Relaxed structures from a DFT study of W on Ag's site in Ag (Fm-3m)

They can include metastable forms and reference structures, such as a clean host or a free molecule. Learned potentials proposed many of the starting structures, and made any amorphous part.

A periodic cell (Ag107W, net moment 1.5 μB), relaxed in PBEsol:
108
Lattice="0 -12.1608 0 -12.1608 0 0 0 0 -12.1608" pbc="T T T"
Ag -8.111 -12.158 -12.158
Ag -4.05 -12.158 -12.158
Ag -8.111 -8.11 -12.158
Ag -4.05 -8.11 -12.158
Ag -10.137 -6.084 -12.158
Ag -2.024 -6.084 -12.158
Ag -10.137 -2.023 -12.158
Ag -2.024 -2.023 -12.158
Ag 0 -12.144 -12.144
Ag -10.151 -10.134 -12.144
Ag -2.01 -10.134 -12.144
Ag 0 -8.124 -12.144
Ag -10.151 -12.144 -10.134
Ag -2.01 -12.144 -10.134
Ag -8.094 -10.134 -10.134
Ag -4.066 -10.134 -10.134
W 0 -10.134 -10.134
Ag -10.151 -8.124 -10.134
Ag -6.08 -8.104 -10.134
Ag -2.01 -8.124 -10.134
Ag -8.111 -6.084 -10.134
Ag -4.05 -6.084 -10.134
Ag 0 -6.068 -10.134
Ag -10.131 -4.054 -10.134
Ag -6.08 -4.054 -10.134
Ag -2.03 -4.054 -10.134
Ag -8.111 -2.023 -10.134
Ag -4.05 -2.023 -10.134
Ag 0 -2.04 -10.134
Ag -6.08 -0.003 -10.134
Ag -8.111 -12.158 -8.11
Ag -4.05 -12.158 -8.11
Ag 0 -12.144 -8.124
Ag -10.151 -10.134 -8.124
Ag -6.08 -10.134 -8.104
Ag -2.01 -10.134 -8.124
Ag -8.111 -8.11 -8.11
Ag -4.05 -8.11 -8.11
Ag 0 -8.124 -8.124
Ag -10.137 -6.084 -8.11
Ag -6.08 -6.081 -8.108
Ag -2.024 -6.084 -8.11
Ag -8.108 -4.054 -8.108
Ag -4.053 -4.054 -8.108
Ag 0 -4.054 -8.104
Ag -10.137 -2.023 -8.11
Ag -6.08 -2.026 -8.108
Ag -2.024 -2.023 -8.11
Ag -10.137 -12.158 -6.084
Ag -2.024 -12.158 -6.084
Ag -8.111 -10.134 -6.084
Ag -4.05 -10.134 -6.084
Ag 0 -10.134 -6.068
Ag -10.137 -8.11 -6.084
Ag -6.08 -8.108 -6.081
Ag -2.024 -8.11 -6.084
Ag -8.108 -6.081 -6.081
Ag -4.053 -6.081 -6.081
Ag 0 -6.084 -6.084
Ag -10.135 -4.054 -6.081
Ag -6.08 -4.054 -6.082
Ag -2.026 -4.054 -6.081
Ag -8.108 -2.026 -6.081
Ag -4.053 -2.026 -6.081
Ag 0 -2.023 -6.084
Ag -6.08 0.001 -6.081
Ag -10.131 -10.134 -4.054
Ag -6.08 -10.134 -4.054
Ag -2.03 -10.134 -4.054
Ag -8.108 -8.108 -4.054
Ag -4.053 -8.108 -4.054
Ag 0 -8.104 -4.054
Ag -10.135 -6.081 -4.054
Ag -6.08 -6.082 -4.054
Ag -2.026 -6.081 -4.054
Ag -8.108 -4.054 -4.054
Ag -4.052 -4.054 -4.054
Ag 0 -4.054 -4.054
Ag -10.135 -2.026 -4.054
Ag -6.08 -2.026 -4.054
Ag -2.026 -2.026 -4.054
Ag -8.108 0.001 -4.054
Ag -4.053 0.001 -4.054
Ag 0 -0.003 -4.054
Ag -10.137 -12.158 -2.023
Ag -2.024 -12.158 -2.023
Ag -8.111 -10.134 -2.023
Ag -4.05 -10.134 -2.023
Ag 0 -10.134 -2.04
Ag -10.137 -8.11 -2.023
Ag -6.08 -8.108 -2.026
Ag -2.024 -8.11 -2.023
Ag -8.108 -6.081 -2.026
Ag -4.053 -6.081 -2.026
Ag 0 -6.084 -2.023
Ag -10.135 -4.054 -2.026
Ag -6.08 -4.054 -2.026
Ag -2.026 -4.054 -2.026
Ag -8.108 -2.026 -2.026
Ag -4.053 -2.026 -2.026
Ag 0 -2.023 -2.023
Ag -6.08 0.001 -2.026
Ag -6.08 -10.134 -0.003
Ag -6.08 -6.081 0.001
Ag -8.108 -4.054 0.001
Ag -4.053 -4.054 0.001
Ag 0 -4.054 -0.003
Ag -6.08 -2.026 0.001

A periodic cell (Ag107W, net moment 3.1 μB), relaxed in r2SCAN:
108
Lattice="0 -12.3149 0 -12.3149 0 0 0 0 -12.3149" pbc="T T T"
Ag 0 -12.307 -12.307
Ag -10.27 -10.262 -12.307
Ag -2.044 -10.262 -12.307
Ag 0 -8.218 -12.307
Ag -10.27 -12.307 -10.262
Ag -2.044 -12.307 -10.262
Ag -8.2 -10.262 -10.262
Ag -4.115 -10.262 -10.262
W 0 -10.262 -10.262
Ag -10.27 -8.218 -10.262
Ag -6.157 -8.208 -10.262
Ag -2.044 -8.218 -10.262
Ag -8.212 -6.16 -10.262
Ag -4.102 -6.16 -10.262
Ag 0 -6.148 -10.262
Ag -10.261 -4.105 -10.262
Ag -6.157 -4.105 -10.262
Ag -2.054 -4.105 -10.262
Ag 0 -2.062 -10.262
Ag -8.212 -2.05 -10.262
Ag -4.102 -2.05 -10.262
Ag -6.157 -0.002 -10.262
Ag 0 -12.307 -8.218
Ag -10.27 -10.262 -8.218
Ag -6.157 -10.262 -8.208
Ag -2.044 -10.262 -8.218
Ag -8.21 -8.21 -8.21
Ag -4.105 -8.21 -8.21
Ag 0 -8.218 -8.218
Ag -10.263 -6.158 -8.21
Ag -6.157 -6.157 -8.21
Ag -2.052 -6.158 -8.21
Ag -8.21 -4.105 -8.21
Ag -4.105 -4.105 -8.21
Ag 0 -4.105 -8.208
Ag -10.263 -2.052 -8.21
Ag -6.157 -2.053 -8.21
Ag -2.052 -2.052 -8.21
Ag -8.21 0.001 -8.21
Ag -4.105 0.001 -8.21
Ag -8.212 -10.262 -6.16
Ag -4.102 -10.262 -6.16
Ag -10.263 -8.21 -6.158
Ag -6.157 -8.21 -6.157
Ag -2.052 -8.21 -6.158
Ag -8.21 -6.157 -6.157
Ag -4.105 -6.157 -6.157
Ag 0 -6.16 -6.16
Ag -10.263 -4.105 -6.157
Ag -6.157 -4.105 -6.158
Ag -2.052 -4.105 -6.157
Ag -8.21 -2.053 -6.157
Ag -4.105 -2.053 -6.157
Ag 0 -2.05 -6.16
Ag -10.263 0.001 -6.158
Ag -6.157 0 -6.157
Ag -2.052 0.001 -6.158
Ag 0 -10.262 -6.148
Ag -10.261 -10.262 -4.105
Ag -6.157 -10.262 -4.105
Ag -2.054 -10.262 -4.105
Ag -8.21 -8.21 -4.105
Ag -4.105 -8.21 -4.105
Ag 0 -8.208 -4.105
Ag -10.263 -6.157 -4.105
Ag -6.157 -6.158 -4.105
Ag -2.052 -6.157 -4.105
Ag -8.211 -4.105 -4.105
Ag -4.104 -4.105 -4.105
Ag 0 -4.105 -4.105
Ag -10.263 -2.053 -4.105
Ag -6.157 -2.052 -4.105
Ag -2.052 -2.053 -4.105
Ag -8.21 0 -4.105
Ag -4.105 0 -4.105
Ag 0 -0.002 -4.105
Ag 0 -10.262 -2.062
Ag -10.263 -8.21 -2.052
Ag -6.157 -8.21 -2.053
Ag -2.052 -8.21 -2.052
Ag -8.21 -6.157 -2.053
Ag -4.105 -6.157 -2.053
Ag -10.263 -4.105 -2.053
Ag -6.157 -4.105 -2.052
Ag -2.052 -4.105 -2.053
Ag -8.21 -2.053 -2.053
Ag -4.105 -2.053 -2.053
Ag -10.263 0.001 -2.052
Ag -6.157 0 -2.053
Ag -2.052 0.001 -2.052
Ag -8.212 -10.262 -2.05
Ag -4.102 -10.262 -2.05
Ag 0 -6.16 -2.05
Ag 0 -2.05 -2.05
Ag -6.157 -10.262 -0.002
Ag -8.21 -8.21 0.001
Ag -4.105 -8.21 0.001
Ag -10.263 -6.158 0.001
Ag -6.157 -6.157 0
Ag -2.052 -6.158 0.001
Ag -8.21 -4.105 0
Ag -4.105 -4.105 0
Ag 0 -4.105 -0.002
Ag -10.263 -2.052 0.001
Ag -6.157 -2.053 0
Ag -2.052 -2.052 0.001
Ag -8.21 0.001 0.001
Ag -4.105 0.001 0.001

A periodic cell (Ag107W, net moment 2.9 μB), relaxed in RPBE:
108
Lattice="0 -12.6344 0 -12.6344 0 0 0 0 -12.6344" pbc="T T T"
Ag -8.426 -12.632 -12.632
Ag -4.208 -12.632 -12.632
Ag 0 -12.612 -12.612
Ag -10.551 -10.529 -12.612
Ag -2.083 -10.529 -12.612
Ag -8.426 -8.425 -12.632
Ag -4.208 -8.425 -12.632
Ag 0 -8.446 -12.612
Ag -10.531 -6.32 -12.632
Ag -6.317 -6.318 -12.633
Ag -2.103 -6.32 -12.632
Ag -8.423 -4.211 -12.633
Ag -4.211 -4.211 -12.633
Ag -10.531 -2.103 -12.632
Ag -6.317 -2.105 -12.633
Ag -2.103 -2.103 -12.632
Ag -10.551 -12.612 -10.529
Ag -2.083 -12.612 -10.529
Ag -8.411 -10.529 -10.529
Ag -4.223 -10.529 -10.529
W 0 -10.529 -10.529
Ag -10.551 -8.446 -10.529
Ag -6.317 -8.421 -10.529
Ag -2.083 -8.446 -10.529
Ag -8.43 -6.324 -10.529
Ag -4.205 -6.324 -10.529
Ag 0 -6.306 -10.529
Ag -10.527 -4.211 -10.529
Ag -6.317 -4.211 -10.529
Ag -2.107 -4.211 -10.529
Ag -8.43 -2.099 -10.529
Ag -4.205 -2.099 -10.529
Ag 0 -2.117 -10.529
Ag -6.317 -0.002 -10.529
Ag -8.426 -12.632 -8.425
Ag -4.208 -12.632 -8.425
Ag 0 -12.612 -8.446
Ag -10.551 -10.529 -8.446
Ag -6.317 -10.529 -8.421
Ag -2.083 -10.529 -8.446
Ag -8.426 -8.425 -8.425
Ag -4.208 -8.425 -8.425
Ag 0 -8.446 -8.446
Ag -10.531 -6.32 -8.425
Ag -6.317 -6.318 -8.424
Ag -2.103 -6.32 -8.425
Ag -8.423 -4.211 -8.424
Ag -4.211 -4.211 -8.424
Ag 0 -4.211 -8.421
Ag -10.531 -2.103 -8.425
Ag -6.317 -2.105 -8.424
Ag -2.103 -2.103 -8.425
Ag -10.531 -12.632 -6.32
Ag -6.317 -12.633 -6.318
Ag -2.103 -12.632 -6.32
Ag -8.43 -10.529 -6.324
Ag -4.205 -10.529 -6.324
Ag 0 -10.529 -6.306
Ag -10.531 -8.425 -6.32
Ag -6.317 -8.424 -6.318
Ag -2.103 -8.425 -6.32
Ag -8.424 -6.318 -6.318
Ag -4.211 -6.318 -6.318
Ag 0 -6.324 -6.324
Ag -10.53 -4.211 -6.318
Ag -6.317 -4.211 -6.319
Ag -2.104 -4.211 -6.318
Ag -8.424 -2.105 -6.318
Ag -4.211 -2.105 -6.318
Ag 0 -2.099 -6.324
Ag -8.423 -12.633 -4.211
Ag -4.211 -12.633 -4.211
Ag -10.527 -10.529 -4.211
Ag -6.317 -10.529 -4.211
Ag -2.107 -10.529 -4.211
Ag -8.423 -8.424 -4.211
Ag -4.211 -8.424 -4.211
Ag 0 -8.421 -4.211
Ag -10.53 -6.318 -4.211
Ag -6.317 -6.319 -4.211
Ag -2.104 -6.318 -4.211
Ag -8.424 -4.211 -4.211
Ag -4.21 -4.211 -4.211
Ag 0 -4.211 -4.211
Ag -10.53 -2.105 -4.211
Ag -6.317 -2.104 -4.211
Ag -2.104 -2.105 -4.211
Ag 0 -0.002 -4.211
Ag -10.531 -12.632 -2.103
Ag -6.317 -12.633 -2.105
Ag -2.103 -12.632 -2.103
Ag -8.43 -10.529 -2.099
Ag -4.205 -10.529 -2.099
Ag 0 -10.529 -2.117
Ag -10.531 -8.425 -2.103
Ag -6.317 -8.424 -2.105
Ag -2.103 -8.425 -2.103
Ag -8.424 -6.318 -2.105
Ag -4.211 -6.318 -2.105
Ag 0 -6.324 -2.099
Ag -10.53 -4.211 -2.105
Ag -6.317 -4.211 -2.104
Ag -2.104 -4.211 -2.105
Ag -8.424 -2.105 -2.105
Ag -4.211 -2.105 -2.105
Ag 0 -2.099 -2.099
Ag -6.317 -10.529 -0.002
Ag 0 -4.211 -0.002
